Relaxed structures from a DFT study of a C dangling bond (backed by three Si) near the interface of SiO2 on the polar faces of 4H-SiC (model 3)

They can include metastable forms and reference structures, such as a clean host or a free molecule. Learned potentials proposed many of the starting structures, and made any amorphous part.

A periodic cell (C91H7O62Si119, charge -1), relaxed in r2SCAN:
279
Lattice="11.0972 0 0 -0.4268 11.089 0 -0.2774 0.1456 26.3739" pbc="T T T"
C 4.123 4.497 0.598
C 3.27 7.486 0.591
C 0.036 0.05 0.74
C 8.028 0.786 0.67
C 5.027 1.523 0.696
C 1.951 2.188 0.745
C 10.126 3.01 0.728
C 7.137 3.766 0.673
C 1.15 5.222 0.739
C 5.508 9.642 0.671
C 9.299 5.969 0.789
C 6.308 6.711 0.754
C 0.332 8.172 0.767
C 8.507 8.988 0.817
C 2.415 10.411 0.834
Si 3.709 2.751 1.222
Si 9.777 1.255 1.266
Si 6.736 2.027 1.302
Si 0.723 3.507 1.329
Si 8.855 4.252 1.316
Si 5.849 4.984 1.295
Si 2.855 5.746 1.253
Si -0.089 6.523 1.316
Si 8.034 7.207 1.328
Si 4.999 7.939 1.294
Si 1.959 8.644 1.324
Si 4.181 10.877 1.278
Si 10.273 9.395 1.358
Si 7.175 10.179 1.37
Si 1.621 0.539 1.609
C 9.726 1.277 3.197
C 6.725 2.023 3.195
C 3.719 2.762 3.158
C 0.743 3.499 3.227
C 8.852 4.237 3.214
C 5.857 4.982 3.189
C 2.882 5.732 3.172
C -0.103 6.45 3.247
C 8.015 7.219 3.222
C 5.009 7.942 3.196
C 7.16 10.166 3.243
C 4.169 10.89 3.198
C 2.047 8.674 3.255
C 10.165 9.433 3.276
C 1.61 0.544 3.404
Si 6.298 0.299 3.842
Si 8.439 2.51 3.827
Si 5.434 3.257 3.808
Si 2.454 4.005 3.815
Si 10.565 4.744 3.849
Si 7.577 5.479 3.825
Si 4.578 6.218 3.819
Si 1.6 6.954 3.848
Si 6.722 8.432 3.838
Si 3.734 9.168 3.85
Si 3.339 1.046 3.873
Si 0.309 1.792 3.894
Si 9.734 7.699 3.858
Si 0.761 9.878 3.925
Si 8.882 10.649 3.862
C 6.299 0.296 5.741
C 8.435 2.512 5.733
C 5.441 3.257 5.716
C 2.461 4 5.729
C 7.577 5.476 5.73
C 4.586 6.217 5.725
C 6.721 8.428 5.74
C 3.328 1.045 5.768
C 0.319 1.787 5.782
C 10.57 4.736 5.755
C 1.611 6.951 5.758
C 9.718 7.695 5.765
C 3.743 9.174 5.757
C 0.759 9.901 5.812
C 8.865 10.65 5.765
Si 6.723 2.023 6.343
Si 8.863 4.243 6.35
Si 5.865 4.985 6.34
Si 1.609 0.551 6.394
Si 9.711 1.284 6.376
Si 3.739 2.774 6.36
Si 0.755 3.513 6.377
Si 2.884 5.723 6.364
Si -0.096 6.465 6.376
Si 8.009 7.201 6.358
Si 5.014 7.937 6.364
Si 2.04 8.669 6.397
Si 10.142 9.415 6.4
Si 7.156 10.15 6.364
Si 4.171 10.893 6.376
C 6.72 2.019 8.233
C 3.733 2.772 8.249
C 8.87 4.248 8.239
C 5.863 4.985 8.235
C 1.605 0.554 8.297
C 9.716 1.281 8.26
C 0.761 3.513 8.274
C 2.883 5.724 8.264
C -0.091 6.475 8.277
C 8.013 7.202 8.251
C 5.01 7.932 8.26
C 2.035 8.675 8.297
C 10.144 9.419 8.301
C 7.155 10.14 8.259
C 4.162 10.892 8.265
Si 7.155 3.753 8.833
Si 10.989 0.057 8.925
Si 8.008 0.782 8.86
Si 5.003 1.536 8.868
Si 2.04 2.282 8.914
Si 10.146 3.004 8.872
Si 4.152 4.489 8.883
Si 1.18 5.239 8.908
Si 9.299 5.979 8.877
Si 6.308 6.712 8.865
Si 3.306 7.438 8.917
Si 0.329 8.196 8.939
Si 8.443 8.915 8.915
Si 5.444 9.657 8.882
Si 2.457 10.401 8.912
C 8.001 0.77 10.737
C 7.16 3.755 10.702
C 6.316 6.715 10.749
C 10.982 0.065 10.843
C 4.993 1.536 10.758
C 2.043 2.289 10.829
C 10.147 2.994 10.757
C 4.144 4.49 10.782
C 1.174 5.242 10.814
C 9.316 5.984 10.769
C 3.297 7.434 10.834
C 8.453 8.906 10.837
C 5.441 9.65 10.772
C 2.453 10.407 10.813
C 0.335 8.21 10.868
Si 6.72 2.022 11.285
Si 8.878 4.247 11.311
Si 5.873 4.986 11.308
Si 1.605 0.56 11.439
Si 9.665 1.293 11.426
Si 0.738 3.517 11.412
Si 8.022 7.16 11.436
Si 5.022 7.92 11.391
Si 7.153 10.139 11.389
Si 4.17 10.892 11.391
Si 3.759 2.78 11.466
Si 2.87 5.703 11.473
Si -0.088 6.479 11.463
Si 2.048 8.698 11.491
Si 10.148 9.438 11.514
C 6.715 2.002 13.098
C 8.904 4.259 13.136
C 5.855 4.991 13.128
C 1.605 0.593 13.326
C 0.708 3.522 13.297
C 5.027 7.887 13.269
C 7.138 10.115 13.268
C 4.189 10.888 13.279
C 9.612 1.304 13.357
C 2.864 5.681 13.44
C -0.064 6.491 13.388
C 8.026 7.115 13.369
C 2.08 8.726 13.432
C 3.791 2.786 13.453
C 10.153 9.465 13.485
Si 6.322 0.339 13.777
Si 0.238 1.799 13.845
Si 6.739 8.357 13.849
Si 3.36 1.029 13.92
Si 8.283 2.659 13.863
Si 5.646 3.305 13.894
Si 10.512 4.763 13.89
Si 7.535 5.27 13.886
Si 4.632 6.145 13.865
Si 2.387 3.919 14.045
Si 1.649 7 14.037
Si 9.715 7.688 14.021
Si 3.853 9.166 13.966
Si 8.777 10.666 14.003
Si 0.806 9.997 14.071
C 7.163 3.734 15.115
O 6.443 0.56 15.396
O 3.423 0.851 15.546
O 0.091 1.866 15.46
O 10.209 4.828 15.523
O 4.853 5.949 15.479
H 9.701 7.653 15.504
O 6.702 8.259 15.477
O 4.222 9.149 15.602
O 8.455 10.683 15.641
O 2.048 3.64 15.683
O 1.773 7.198 15.677
O 1.014 10.246 15.72
H 7.169 3.727 16.2
Si 1.013 2.648 16.527
Si 5.544 8.751 16.5
Si 7.107 11.108 16.46
Si 2.402 0.169 16.598
Si 10.511 4.881 17.109
Si 4.711 6.049 17.075
Si 1.865 6.754 17.23
O 1.705 1.447 17.344
O 6.295 9.956 17.287
O 7.912 1.203 17.473
O -0.001 3.426 17.52
O 0.592 5.867 17.506
O 3.177 5.867 17.493
O 5.205 7.537 17.514
O 5.516 4.862 17.794
O 2.734 10.53 17.81
O 9.322 5.493 18.029
O 1.832 7.855 18.412
Si 7.609 1.672 18.97
O 7.047 3.186 19.008
Si 5.73 4.104 19.204
O 10.517 7.643 19.426
Si 2.596 10.526 19.426
Si 9.635 6.263 19.455
O 4.474 3.167 19.617
O 6.532 0.689 19.692
Si 0.921 8.213 19.72
O 9.002 1.616 19.791
O 1.17 9.826 19.833
O 3.852 9.614 19.913
O 8.186 6.667 20.023
O 3.074 0.935 20.055
O 5.977 5.223 20.339
O 10.436 5.16 20.349
O 5.901 7.876 20.515
Si 3.848 2.181 20.757
Si 6.779 6.549 20.803
Si 4.792 8.934 21.045
O 1.377 7.612 21.159
Si 6.282 0.609 21.308
Si 9.059 1.694 21.403
O 5.024 1.549 21.674
O 2.913 3.053 21.733
O 9.428 3.191 21.841
Si 10.367 4.502 21.828
O 5.59 10.166 21.752
O 10.117 0.644 22.004
O 7.599 1.258 21.983
O 3.825 8.125 22.039
O 2.808 5.695 22.084
Si 2.479 7.272 22.304
O 7.103 6.364 22.378
O 0.703 4.152 22.453
Si 2.308 4.255 22.628
O 9.649 5.595 22.752
O 8.732 9.632 23.258
Si 8.262 5.992 23.44
Si 9.497 11.05 23.456
O 2.009 7.601 23.843
O -0.127 11.039 24.108
O 2.734 4.172 24.198
O 8.635 7.273 24.323
O 9.013 0.844 24.447
Si 8.036 8.741 24.425
O 7.818 4.86 24.472
O 6.424 8.607 24.483
O 5.305 4.183 24.597
O 7.099 2.411 24.67
O 4.05 6.416 24.748
O 3.94 9.113 24.685
O 5.952 11.091 24.658
Si 3.926 4.836 25.11
Si 3.134 7.74 25.065
Si 7.582 0.979 25.195
Si 6.769 3.874 25.197
Si 5.373 9.663 25.188
Si 0.824 0.392 25.565
O 1.336 1.985 25.698
O 8.459 9.48 25.784
O 1.784 10.607 25.773
H 4.755 1.646 25.971
H 9.886 3.184 26.004
H 0.822 5.366 26.013
H 6.043 6.857 26.032
H 9.057 6.133 26.075

A periodic cell (C91H7O62Si119, net moment 1 μB), relaxed in r2SCAN:
279
Lattice="11.0972 0 0 -0.4268 11.089 0 -0.2774 0.1456 26.3739" pbc="T T T"
C 4.12 4.499 0.595
C 3.272 7.487 0.577
C 0.035 0.058 0.736
C 8.029 0.791 0.661
C 5.027 1.529 0.688
C 1.957 2.184 0.74
C 10.126 3.015 0.717
C 7.132 3.767 0.666
C 1.154 5.218 0.727
C 6.31 6.712 0.749
C 5.505 9.649 0.666
C 9.29 5.967 0.777
C 8.504 8.986 0.81
C 2.415 10.415 0.832
C 0.334 8.176 0.936
Si 3.713 2.755 1.224
Si 9.768 1.267 1.263
Si 6.735 2.03 1.298
Si 0.724 3.497 1.323
Si 8.844 4.243 1.31
Si 5.847 4.984 1.294
Si 2.862 5.742 1.254
Si -0.111 6.444 1.346
Si 8.027 7.207 1.332
Si 5.011 7.944 1.289
Si 4.188 10.889 1.272
Si 2.043 8.665 1.367
Si 10.216 9.461 1.397
Si 7.169 10.187 1.359
Si 1.623 0.545 1.61
C 9.726 1.279 3.191
C 6.725 2.024 3.189
C 3.72 2.763 3.155
C 0.745 3.499 3.218
C 8.851 4.238 3.205
C 5.857 4.982 3.184
C 2.882 5.732 3.167
C -0.101 6.456 3.245
C 8.015 7.218 3.219
C 5.009 7.943 3.188
C 7.162 10.166 3.232
C 4.168 10.891 3.189
C 2.045 8.669 3.263
C 10.17 9.433 3.284
C 1.612 0.544 3.4
Si 6.298 0.301 3.84
Si 8.436 2.511 3.828
Si 5.434 3.258 3.81
Si 2.456 4.003 3.818
Si 7.574 5.477 3.828
Si 4.581 6.217 3.822
Si 6.722 8.434 3.84
Si 3.342 1.05 3.877
Si 0.309 1.794 3.897
Si 10.562 4.733 3.853
Si 1.609 6.945 3.862
Si 9.724 7.698 3.869
Si 3.747 9.172 3.857
Si 0.766 9.888 3.938
Si 8.873 10.658 3.869
C 6.3 0.296 5.735
C 8.435 2.513 5.728
C 5.441 3.257 5.712
C 2.461 4.001 5.724
C 10.571 4.739 5.748
C 7.576 5.476 5.726
C 4.585 6.218 5.721
C 6.721 8.428 5.735
C 3.328 1.046 5.764
C 0.319 1.788 5.778
C 1.61 6.951 5.757
C 9.719 7.695 5.762
C 3.741 9.175 5.753
C 0.76 9.902 5.812
C 8.866 10.65 5.761
Si 6.722 2.023 6.345
Si 5.865 4.985 6.343
Si 1.61 0.554 6.4
Si 9.711 1.286 6.38
Si 3.74 2.775 6.363
Si 0.757 3.514 6.38
Si 8.862 4.244 6.352
Si 2.886 5.721 6.37
Si -0.097 6.465 6.383
Si 8.007 7.201 6.363
Si 5.014 7.936 6.367
Si 2.041 8.67 6.405
Si 10.142 9.416 6.407
Si 7.154 10.149 6.367
Si 4.171 10.896 6.38
C 6.72 2.019 8.229
C 3.733 2.773 8.247
C 8.87 4.248 8.235
C 5.862 4.986 8.231
C 8.013 7.203 8.248
C 1.604 0.554 8.295
C 9.715 1.281 8.256
C 0.761 3.514 8.271
C 2.882 5.724 8.262
C -0.091 6.475 8.275
C 5.01 7.933 8.257
C 2.035 8.675 8.295
C 10.144 9.42 8.299
C 7.156 10.14 8.255
C 4.162 10.892 8.262
Si 7.155 3.753 8.834
Si 10.988 0.058 8.929
Si 8.007 0.782 8.862
Si 5.003 1.537 8.871
Si 2.04 2.283 8.917
Si 10.146 3.004 8.874
Si 4.152 4.489 8.886
Si 1.18 5.239 8.911
Si 9.298 5.979 8.88
Si 6.307 6.712 8.868
Si 3.306 7.438 8.921
Si 0.328 8.196 8.944
Si 8.442 8.915 8.919
Si 5.444 9.657 8.884
Si 2.457 10.402 8.916
C 8 0.77 10.735
C 7.159 3.755 10.699
C 6.315 6.715 10.747
C 10.981 0.066 10.841
C 4.992 1.536 10.755
C 2.043 2.289 10.827
C 10.146 2.994 10.754
C 4.144 4.49 10.781
C 1.174 5.243 10.812
C 9.315 5.984 10.767
C 3.297 7.434 10.832
C 8.453 8.906 10.834
C 5.44 9.651 10.77
C 2.453 10.407 10.811
C 0.334 8.211 10.866
Si 6.72 2.022 11.286
Si 8.877 4.247 11.313
Si 5.872 4.986 11.31
Si 1.604 0.56 11.441
Si 9.664 1.294 11.428
Si 0.737 3.517 11.414
Si 8.021 7.16 11.439
Si 5.021 7.92 11.393
Si 7.152 10.139 11.39
Si 4.169 10.892 11.393
Si 3.758 2.781 11.469
Si 2.87 5.703 11.476
Si -0.089 6.48 11.466
Si 2.047 8.698 11.494
Si 10.147 9.439 11.517
C 6.714 2.002 13.097
C 8.903 4.259 13.135
C 5.854 4.991 13.127
C 1.604 0.593 13.325
C 0.707 3.523 13.295
C 5.026 7.887 13.268
C 7.138 10.115 13.265
C 4.188 10.888 13.277
C 9.611 1.304 13.355
C 2.863 5.681 13.438
C -0.064 6.492 13.387
C 8.025 7.115 13.368
C 2.079 8.727 13.431
C 3.79 2.787 13.451
C 10.152 9.465 13.483
Si 6.321 0.338 13.776
Si 0.237 1.8 13.846
Si 6.738 8.357 13.85
Si 3.359 1.029 13.921
Si 8.282 2.658 13.864
Si 5.646 3.305 13.895
Si 10.511 4.764 13.89
Si 7.534 5.27 13.886
Si 4.631 6.144 13.867
Si 2.386 3.919 14.046
Si 1.649 7.001 14.038
Si 9.714 7.688 14.021
Si 3.852 9.166 13.967
Si 8.776 10.666 14.003
Si 0.805 9.998 14.072
C 7.162 3.734 15.114
O 6.44 0.558 15.393
O 3.422 0.851 15.545
O 0.09 1.869 15.46
O 10.206 4.829 15.521
O 4.852 5.945 15.48
H 9.7 7.655 15.505
O 6.699 8.257 15.476
O 4.22 9.149 15.601
O 8.453 10.683 15.639
O 2.047 3.642 15.681
O 1.773 7.2 15.676
O 1.014 10.248 15.719
H 7.168 3.727 16.2
Si 1.012 2.65 16.527
Si 5.542 8.75 16.5
Si 7.103 11.106 16.457
Si 2.4 0.172 16.599
Si 10.508 4.884 17.107
Si 4.707 6.048 17.077
Si 1.863 6.756 17.23
O 1.704 1.449 17.344
O 6.293 9.955 17.287
O 7.904 1.207 17.466
O 0 3.431 17.52
O 0.584 5.876 17.503
O 3.172 5.865 17.492
O 5.201 7.537 17.513
O 5.513 4.864 17.801
O 2.73 10.533 17.812
O 9.317 5.492 18.027
O 1.833 7.856 18.415
Si 7.603 1.668 18.963
O 7.042 3.182 19.015
Si 5.727 4.103 19.209
Si 9.63 6.267 19.447
O 10.512 7.646 19.424
Si 2.588 10.53 19.426
O 4.47 3.172 19.628
O 6.531 0.681 19.691
Si 0.915 8.219 19.715
O 8.999 1.606 19.781
O 1.163 9.83 19.834
O 3.841 9.616 19.918
O 8.182 6.674 20.019
O 3.072 0.937 20.064
O 5.981 5.219 20.348
O 10.428 5.168 20.351
O 5.89 7.875 20.506
Si 3.851 2.179 20.763
Si 6.775 6.555 20.792
Si 4.785 8.934 21.041
O 1.366 7.619 21.162
Si 6.283 0.601 21.305
Si 9.057 1.689 21.389
O 5.031 1.546 21.678
O 2.922 3.045 21.754
O 9.416 3.187 21.831
Si 10.359 4.493 21.817
O 5.585 10.159 21.758
O 10.131 0.656 21.998
O 7.609 1.233 21.986
O 3.823 8.121 22.044
O 2.799 5.694 22.087
Si 2.474 7.271 22.292
O 0.695 4.141 22.446
O 7.104 6.392 22.373
Si 2.298 4.251 22.623
O 9.644 5.569 22.766
O 8.741 9.636 23.251
Si 8.257 6 23.426
Si 9.504 11.055 23.439
O 2.017 7.596 23.849
O -0.123 11.02 24.105
O 2.708 4.188 24.206
O 8.667 7.276 24.309
Si 8.063 8.741 24.419
O 9.032 0.832 24.459
O 7.776 4.906 24.487
O 6.455 8.62 24.519
O 5.282 4.138 24.599
O 7.14 2.43 24.656
O 3.961 9.114 24.677
O 5.96 11.105 24.656
O 4.077 6.41 24.751
Si 3.163 7.736 25.041
Si 3.918 4.827 25.101
Si 7.594 0.992 25.181
Si 6.76 3.879 25.187
Si 5.386 9.676 25.183
Si 0.824 0.384 25.555
O 1.367 1.959 25.695
O 8.546 9.442 25.786
O 1.745 10.537 25.781
H 4.757 1.657 25.963
H 9.881 3.183 25.992
H 0.827 5.354 26.001
H 6.05 6.857 26.027
H 9.043 6.127 26.062

A periodic cell (C91H7O62Si119, charge +1), relaxed in r2SCAN:
279
Lattice="11.0972 0 0 -0.4268 11.089 0 -0.2774 0.1456 26.3739" pbc="T T T"
C 4.119 4.498 0.592
C 3.273 7.482 0.569
C 0.041 0.055 0.735
C 8.03 0.789 0.654
C 5.028 1.53 0.682
C 1.961 2.18 0.734
C 10.128 3.012 0.708
C 7.129 3.765 0.659
C 1.158 5.214 0.719
C 6.311 6.709 0.745
C 5.505 9.649 0.662
C 9.286 5.964 0.77
C 8.508 8.977 0.809
C 2.417 10.416 0.831
C 0.338 8.167 1.093
Si 3.717 2.755 1.224
Si 9.762 1.267 1.259
Si 6.736 2.029 1.293
Si 0.724 3.487 1.318
Si 8.838 4.233 1.302
Si 5.846 4.981 1.29
Si 2.869 5.738 1.253
Si -0.119 6.405 1.346
Si 8.023 7.202 1.335
Si 5.018 7.945 1.285
Si 4.196 10.892 1.268
Si 2.083 8.668 1.377
Si 10.195 9.484 1.412
Si 7.167 10.189 1.351
Si 1.625 0.546 1.611
C 9.726 1.279 3.185
C 6.724 2.024 3.184
C 3.72 2.762 3.152
C 0.745 3.496 3.211
C 8.85 4.237 3.197
C 5.856 4.982 3.18
C 2.881 5.732 3.164
C 8.014 7.217 3.218
C 5.009 7.943 3.183
C 7.162 10.165 3.225
C 4.168 10.893 3.185
C -0.099 6.466 3.259
C 2.038 8.667 3.282
C 10.172 9.429 3.307
C 1.614 0.544 3.399
Si 6.3 0.303 3.839
Si 8.433 2.51 3.827
Si 5.435 3.258 3.81
Si 2.458 4 3.819
Si 10.556 4.715 3.848
Si 7.571 5.474 3.829
Si 4.583 6.216 3.822
Si 6.721 8.434 3.841
Si 3.344 1.052 3.879
Si 0.308 1.792 3.899
Si 1.617 6.938 3.872
Si 9.713 7.697 3.881
Si 3.763 9.178 3.857
Si 8.861 10.669 3.871
Si 0.768 9.897 3.952
C 6.299 0.296 5.73
C 8.435 2.514 5.723
C 5.441 3.257 5.709
C 2.461 4.001 5.721
C 10.571 4.743 5.742
C 7.575 5.477 5.722
C 4.584 6.217 5.718
C 6.719 8.429 5.732
C 3.738 9.175 5.75
C 3.328 1.047 5.763
C 0.319 1.79 5.776
C 1.609 6.951 5.76
C 9.717 7.696 5.767
C 0.759 9.904 5.818
C 8.866 10.65 5.76
Si 6.722 2.024 6.346
Si 5.863 4.984 6.345
Si 1.611 0.559 6.406
Si 9.712 1.29 6.382
Si 3.742 2.776 6.366
Si 0.76 3.514 6.381
Si 8.857 4.245 6.352
Si 2.889 5.719 6.374
Si -0.098 6.465 6.389
Si 8.002 7.2 6.367
Si 5.014 7.933 6.369
Si 2.041 8.671 6.412
Si 10.139 9.418 6.415
Si 7.15 10.149 6.37
Si 4.171 10.9 6.382
C 6.72 2.02 8.225
C 3.732 2.774 8.244
C 8.871 4.25 8.23
C 5.861 4.987 8.228
C 8.012 7.204 8.246
C 1.604 0.556 8.294
C 9.715 1.282 8.254
C 0.76 3.516 8.267
C 2.882 5.725 8.26
C -0.092 6.476 8.275
C 5.008 7.934 8.253
C 2.034 8.676 8.295
C 10.143 9.421 8.3
C 7.155 10.142 8.253
C 4.161 10.893 8.259
Si 7.153 3.754 8.834
Si 10.987 0.06 8.933
Si 8.006 0.783 8.864
Si 5.003 1.539 8.872
Si 2.04 2.285 8.92
Si 10.145 3.005 8.876
Si 4.152 4.49 8.889
Si 1.18 5.24 8.915
Si 9.296 5.98 8.883
Si 6.306 6.712 8.869
Si 3.306 7.439 8.924
Si 0.328 8.198 8.949
Si 8.44 8.917 8.923
Si 5.443 9.658 8.886
Si 2.456 10.405 8.919
C 7.999 0.772 10.733
C 7.158 3.757 10.695
C 6.314 6.717 10.744
C 10.979 0.068 10.84
C 4.991 1.537 10.753
C 2.041 2.292 10.825
C 10.145 2.995 10.751
C 4.143 4.492 10.779
C 1.173 5.244 10.811
C 9.314 5.986 10.765
C 3.295 7.435 10.83
C 8.451 8.908 10.833
C 5.439 9.652 10.767
C 2.451 10.409 10.809
C 0.333 8.212 10.865
Si 6.719 2.024 11.287
Si 8.876 4.249 11.314
Si 5.871 4.988 11.311
Si 1.603 0.563 11.444
Si 9.663 1.296 11.431
Si 0.736 3.519 11.416
Si 8.019 7.162 11.441
Si 5.019 7.922 11.396
Si 7.15 10.141 11.392
Si 4.168 10.894 11.395
Si 3.757 2.783 11.472
Si 2.869 5.705 11.48
Si -0.09 6.481 11.469
Si 2.046 8.701 11.497
Si 10.145 9.441 11.521
C 6.712 2.004 13.095
C 8.901 4.26 13.133
C 5.854 4.993 13.125
C 1.603 0.595 13.324
C 0.705 3.525 13.293
C 5.024 7.888 13.267
C 7.136 10.116 13.264
C 4.186 10.889 13.275
C 9.609 1.305 13.354
C 3.788 2.788 13.448
C 2.862 5.683 13.436
C -0.066 6.493 13.386
C 8.024 7.117 13.366
C 2.077 8.729 13.429
C 10.151 9.467 13.481
Si 6.319 0.339 13.777
Si 0.236 1.802 13.848
Si 3.358 1.031 13.922
Si 8.28 2.66 13.865
Si 5.645 3.307 13.895
Si 10.509 4.765 13.892
Si 7.533 5.272 13.886
Si 4.63 6.145 13.87
Si 6.736 8.359 13.852
Si 2.384 3.921 14.047
Si 1.648 7.003 14.04
Si 9.712 7.69 14.023
Si 3.851 9.168 13.969
Si 8.774 10.668 14.005
Si 0.804 10 14.074
C 7.161 3.734 15.113
O 6.439 0.56 15.391
O 3.421 0.852 15.543
O 0.087 1.873 15.46
O 10.2 4.829 15.519
O 4.852 5.941 15.479
H 9.698 7.657 15.505
O 6.696 8.257 15.476
O 4.219 9.152 15.599
O 8.45 10.683 15.637
O 2.046 3.643 15.678
O 1.777 7.204 15.674
O 1.013 10.25 15.717
H 7.168 3.73 16.198
Si 1.01 2.653 16.529
Si 5.54 8.75 16.502
Si 7.101 11.107 16.458
Si 2.399 0.173 16.6
Si 10.505 4.887 17.106
Si 4.704 6.046 17.079
Si 1.862 6.758 17.229
O 1.703 1.452 17.343
O 6.291 9.956 17.285
O 7.9 1.211 17.461
O 0 3.436 17.519
O 0.577 5.885 17.495
O 3.168 5.862 17.489
O 5.195 7.536 17.512
O 5.512 4.866 17.806
O 2.73 10.535 17.813
O 9.312 5.493 18.024
O 1.834 7.857 18.414
Si 7.6 1.668 18.96
O 7.041 3.181 19.019
Si 5.727 4.104 19.213
Si 9.626 6.272 19.442
O 10.511 7.649 19.421
Si 2.585 10.534 19.427
O 4.47 3.175 19.636
O 6.532 0.678 19.69
Si 0.912 8.222 19.71
O 8.999 1.6 19.775
O 1.159 9.832 19.834
O 3.835 9.617 19.921
O 8.181 6.681 20.015
O 3.071 0.938 20.068
O 5.985 5.217 20.355
O 10.422 5.172 20.35
O 5.882 7.875 20.496
Si 3.855 2.177 20.766
Si 6.773 6.56 20.784
Si 4.782 8.934 21.036
O 1.363 7.621 21.16
Si 6.285 0.595 21.302
Si 9.057 1.685 21.38
O 5.037 1.544 21.681
O 2.928 3.039 21.767
O 9.413 3.182 21.826
Si 10.355 4.488 21.809
O 5.585 10.154 21.761
O 10.14 0.659 21.995
O 7.617 1.217 21.988
O 3.824 8.12 22.047
O 2.799 5.691 22.088
Si 2.474 7.269 22.28
O 0.691 4.137 22.44
O 7.105 6.415 22.371
Si 2.292 4.249 22.617
O 9.639 5.553 22.773
O 8.754 9.631 23.251
Si 8.254 6.004 23.416
Si 9.511 11.054 23.427
O 2.022 7.589 23.848
O -0.116 11.01 24.101
O 2.691 4.196 24.21
O 8.683 7.271 24.31
Si 8.085 8.736 24.418
O 9.045 0.816 24.468
O 7.75 4.931 24.491
O 6.479 8.628 24.545
O 7.168 2.439 24.648
O 5.267 4.107 24.601
O 3.972 9.111 24.674
O 5.961 11.113 24.656
O 4.093 6.404 24.756
Si 3.176 7.73 25.021
Si 3.913 4.819 25.091
Si 7.601 0.996 25.168
Si 6.755 3.88 25.175
Si 5.393 9.681 25.177
Si 0.829 0.376 25.545
O 1.38 1.946 25.696
O 8.598 9.414 25.795
O 1.739 10.514 25.786
H 4.756 1.659 25.956
H 9.881 3.178 25.982
H 0.825 5.347 25.995
H 6.057 6.855 26.024
H 9.041 6.127 26.055
